Relaxed surfaces of Cr8O21 (P-1)

Miller indices refer to the conventional cell with roughly a = 5.5 Å, b = 6.7 Å, c = 12.3 Å, alpha = 74.9°, beta = 89.6°, gamma = 78.1°. A slab's termination, or an adsorbate's site, needn't be the most stable one. Unless it was free, the lattice is the bulk crystal's, which may come from another functional.

A (100) slab (16 Cr and 42 O atoms), relaxed in r2SCAN:
58
Lattice="6.5891 0 0 3.2046 11.7875 0 0 0 24.442" pbc="T T F"
O 6.312 10.441 7.082
O 7.495 4.719 7.54
O 3.791 4.82 7.708
O 8.024 7.722 7.873
O 4.203 0.743 8.035
Cr 5.657 4.746 8.024
Cr 6.835 11.113 8.39
Cr 2.309 4.397 8.451
O 3.726 8.645 8.529
O 2.324 2.865 8.775
O 5.698 3.174 8.903
Cr 8.807 8.541 8.961
O 8.106 10.178 9.074
O 5.834 6.079 9.2
O 5.513 11.29 9.543
O 2.18 5.197 9.887
O 6.499 0.843 10.187
Cr 5.806 2.406 10.396
O 8.67 7.791 10.458
O 5.778 8.239 10.663
Cr 5.65 6.696 10.763
Cr 4.39 11.579 10.807
O 4.38 2.3 11.019
O 4.185 6.226 11.326
O 3.725 10.241 11.282
O 6.751 3.316 11.366
Cr 2.274 6.251 11.484
O 6.902 6.024 11.773
O 1.882 0.474 12.027
O 7.295 10.199 12.41
O 2.255 4.622 12.69
Cr 6.882 4.39 12.974
O 4.972 4.411 13.127
O 2.407 7.332 13.086
O 5.443 0.426 13.182
O 4.785 8.328 13.445
Cr 7.988 10.867 13.639
Cr 3.507 3.954 13.702
O 3.374 2.412 13.818
O 7.076 2.846 13.991
Cr 3.353 8.242 14.056
O 2.68 9.818 14.246
O 6.967 5.436 14.581
O 6.861 11.137 14.904
O 3.336 4.587 15.258
O 1.062 0.455 15.375
Cr 6.958 2.096 15.491
O 3.437 7.491 15.559
O 6.851 7.785 15.662
O 5.455 1.998 15.945
Cr 6.85 6.257 16.005
Cr 5.543 11.32 16.061
Cr 3.5 5.92 16.441
O 4.979 9.903 16.429
O 1.171 2.914 16.566
O 5.366 5.858 16.755
O 1.658 5.933 16.919
O 2.864 0.219 17.36

A (100) slab with H added as an adsorbate (16 Cr, 1 H and 42 O atoms, net moment 1 μB), relaxed in r2SCAN with the first 16 atoms held:
59
Lattice="6.5891 0 0 3.2046 11.7875 0 0 0 24.442" pbc="T T F"
O 6.464 10.587 5.746
O 7.492 4.77 6.288
O 3.787 4.829 6.447
O 7.97 7.745 6.687
Cr 5.651 4.77 6.766
O 4.157 0.829 6.995
Cr 2.301 4.44 7.201
Cr 6.836 11.147 7.154
O 3.691 8.666 7.282
O 2.289 2.912 7.543
O 5.726 3.187 7.621
Cr 8.781 8.572 7.749
O 8.089 10.215 7.871
O 5.806 6.081 7.97
O 5.388 11.117 8.158
O 2.193 5.26 8.624
O 6.501 0.842 8.908
Cr 5.822 2.412 9.111
O 8.682 7.837 9.257
O 5.787 8.246 9.428
Cr 5.645 6.704 9.532
Cr 4.403 11.577 9.494
O 4.398 2.329 9.738
O 6.776 3.31 10.09
O 4.18 6.249 10.109
O 3.756 10.295 10.124
Cr 2.273 6.275 10.254
O 6.901 6.019 10.525
O 2.018 0.541 10.589
O 7.19 10.175 11.315
O 2.256 4.612 11.425
Cr 6.886 4.372 11.699
O 5.488 0.391 11.818
O 4.977 4.38 11.853
O 2.38 7.312 11.885
O 4.774 8.318 12.217
Cr 3.507 3.927 12.421
Cr 8.016 10.9 12.424
O 3.368 2.382 12.51
O 7.065 2.83 12.736
Cr 3.341 8.243 12.83
O 9.257 9.831 13.031
O 6.967 5.44 13.303
O 7.01 11.376 13.765
O 3.344 4.533 13.987
O 1.121 0.447 14.12
Cr 6.961 2.075 14.229
O 3.445 7.525 14.355
O 6.889 7.882 14.393
O 5.458 1.927 14.666
Cr 6.89 6.188 14.76
H 6.194 8.451 14.793
Cr 5.621 11.354 14.809
O 5.156 9.851 15.039
Cr 3.54 5.894 15.147
O 1.132 2.926 15.312
O 5.384 5.838 15.495
O 1.684 5.919 15.68
O 2.827 0.19 16.177

A (100) slab with H added as an adsorbate (16 Cr, 1 H and 42 O atoms, net moment 1 μB), relaxed in r2SCAN with the first 16 atoms held:
59
Lattice="6.5891 0 0 3.2046 11.7875 0 0 0 24.442" pbc="T T F"
O 6.464 10.587 5.746
O 7.492 4.77 6.288
O 3.787 4.829 6.447
O 7.97 7.745 6.687
Cr 5.651 4.77 6.766
O 4.157 0.829 6.995
Cr 2.301 4.44 7.201
Cr 6.836 11.147 7.154
O 3.691 8.666 7.282
O 2.289 2.912 7.543
O 5.726 3.187 7.621
Cr 8.781 8.572 7.749
O 8.089 10.215 7.871
O 5.806 6.081 7.97
O 5.388 11.117 8.158
O 2.193 5.26 8.624
O 6.498 0.838 8.899
Cr 5.826 2.411 9.108
O 8.678 7.838 9.259
O 5.789 8.245 9.426
Cr 5.644 6.704 9.532
Cr 4.406 11.584 9.493
O 4.407 2.34 9.748
O 6.793 3.316 10.067
O 4.176 6.257 10.103
O 3.77 10.302 10.132
Cr 2.271 6.279 10.256
O 6.899 6.016 10.535
O 2.015 0.565 10.582
O 7.109 10.191 11.326
O 2.257 4.6 11.422
Cr 6.891 4.373 11.683
O 5.52 0.39 11.762
O 4.984 4.379 11.811
O 2.372 7.3 11.891
O 4.768 8.295 12.216
Cr 3.523 3.967 12.427
Cr 8.013 10.913 12.376
O 3.372 2.424 12.607
O 6.993 2.751 12.667
Cr 3.333 8.249 12.825
O 9.253 9.82 12.996
O 6.968 5.33 13.335
O 7.116 11.468 13.781
O 1.217 0.522 14.005
O 3.393 4.654 13.953
Cr 7.032 2.033 14.153
H 4.859 1.17 14.303
O 6.913 7.738 14.309
O 3.411 7.578 14.385
Cr 6.873 6.229 14.718
O 5.437 1.817 14.766
Cr 5.681 11.337 14.805
O 5.159 9.865 14.931
O 1.193 2.931 15.176
Cr 3.52 5.973 15.171
O 5.386 5.894 15.488
O 1.673 5.91 15.645
O 2.81 0.173 16.202

A (100) slab with H added as an adsorbate (16 Cr, 1 H and 42 O atoms, net moment 1 μB), relaxed in r2SCAN with the first 16 atoms held:
59
Lattice="6.5891 0 0 3.2046 11.7875 0 0 0 24.442" pbc="T T F"
O 6.464 10.587 5.746
O 7.492 4.77 6.288
O 3.787 4.829 6.447
O 7.97 7.745 6.687
Cr 5.651 4.77 6.766
O 4.157 0.829 6.995
Cr 2.301 4.44 7.201
Cr 6.836 11.147 7.154
O 3.691 8.666 7.282
O 2.289 2.912 7.543
O 5.726 3.187 7.621
Cr 8.781 8.572 7.749
O 8.089 10.215 7.871
O 5.806 6.081 7.97
O 5.388 11.117 8.158
O 2.193 5.26 8.624
O 6.5 0.85 8.913
Cr 5.819 2.418 9.116
O 8.683 7.838 9.258
O 5.782 8.252 9.421
Cr 5.643 6.71 9.529
Cr 4.416 11.597 9.497
O 4.396 2.333 9.743
O 6.768 3.321 10.094
O 4.18 6.253 10.108
Cr 2.272 6.275 10.249
O 3.78 10.324 10.153
O 6.9 6.03 10.524
O 2.036 0.583 10.572
O 7.332 10.319 11.078
O 2.252 4.617 11.422
Cr 6.88 4.385 11.703
O 5.608 0.48 11.928
O 4.97 4.395 11.862
O 2.392 7.305 11.882
O 4.768 8.367 12.211
Cr 8.051 10.948 12.317
Cr 3.5 3.948 12.432
O 3.366 2.406 12.555
O 7.102 2.858 12.736
Cr 3.335 8.253 12.822
O 9.233 9.794 13.008
O 6.935 5.472 13.304
O 6.926 11.196 13.618
O 3.316 4.593 13.984
O 1.178 0.477 14.157
Cr 6.98 2.084 14.224
O 3.474 7.539 14.364
O 6.723 7.814 14.432
O 5.473 1.912 14.637
Cr 6.794 6.259 14.735
Cr 5.783 11.537 14.854
H 5.762 9.188 15.029
Cr 3.46 5.928 15.165
O 1.114 2.953 15.318
O 5.34 5.815 15.491
O 5.418 9.977 15.504
O 8.202 5.961 15.632
O 3.232 0.643 15.937

A (100) slab (16 Cr and 42 O atoms), relaxed in r2SCAN with the first 16 atoms held:
58
Lattice="6.5891 0 0 3.2046 11.7875 0 0 0 24.442" pbc="T T F"
O 6.464 10.587 5.746
O 7.492 4.77 6.288
O 3.787 4.829 6.447
O 7.97 7.745 6.687
Cr 5.651 4.77 6.766
O 4.157 0.829 6.995
Cr 2.301 4.44 7.201
Cr 6.836 11.147 7.154
O 3.691 8.666 7.282
O 2.289 2.912 7.543
O 5.726 3.187 7.621
Cr 8.781 8.572 7.749
O 8.089 10.215 7.871
O 5.806 6.081 7.97
O 5.388 11.117 8.158
O 2.193 5.26 8.624
O 6.505 0.845 8.919
Cr 5.827 2.418 9.113
O 8.682 7.838 9.257
O 5.788 8.249 9.421
Cr 5.646 6.708 9.531
Cr 4.41 11.581 9.499
O 4.406 2.338 9.748
O 6.782 3.324 10.079
O 4.18 6.259 10.109
O 3.765 10.302 10.135
Cr 2.273 6.276 10.252
O 6.901 6.028 10.529
O 2.032 0.545 10.59
O 2.262 4.618 11.424
O 7.132 10.105 11.369
Cr 6.892 4.371 11.702
O 5.407 0.341 11.826
O 4.985 4.386 11.844
O 2.382 7.321 11.879
O 4.753 8.322 12.207
Cr 3.518 3.939 12.421
O 3.375 2.398 12.532
Cr 7.957 10.854 12.462
O 7.072 2.808 12.695
Cr 3.335 8.229 12.846
O 9.237 9.796 13.051
O 6.969 5.384 13.332
O 6.975 11.325 13.797
O 3.36 4.567 13.981
O 1.067 0.427 14.081
Cr 6.975 2.075 14.204
O 3.448 7.459 14.337
O 6.869 7.731 14.416
O 5.477 1.99 14.677
Cr 6.86 6.203 14.757
Cr 5.527 11.289 14.802
O 5.009 9.818 14.964
Cr 3.512 5.874 15.191
O 1.206 2.899 15.26
O 5.376 5.81 15.51
O 1.671 5.876 15.667
O 2.693 0.066 16.209
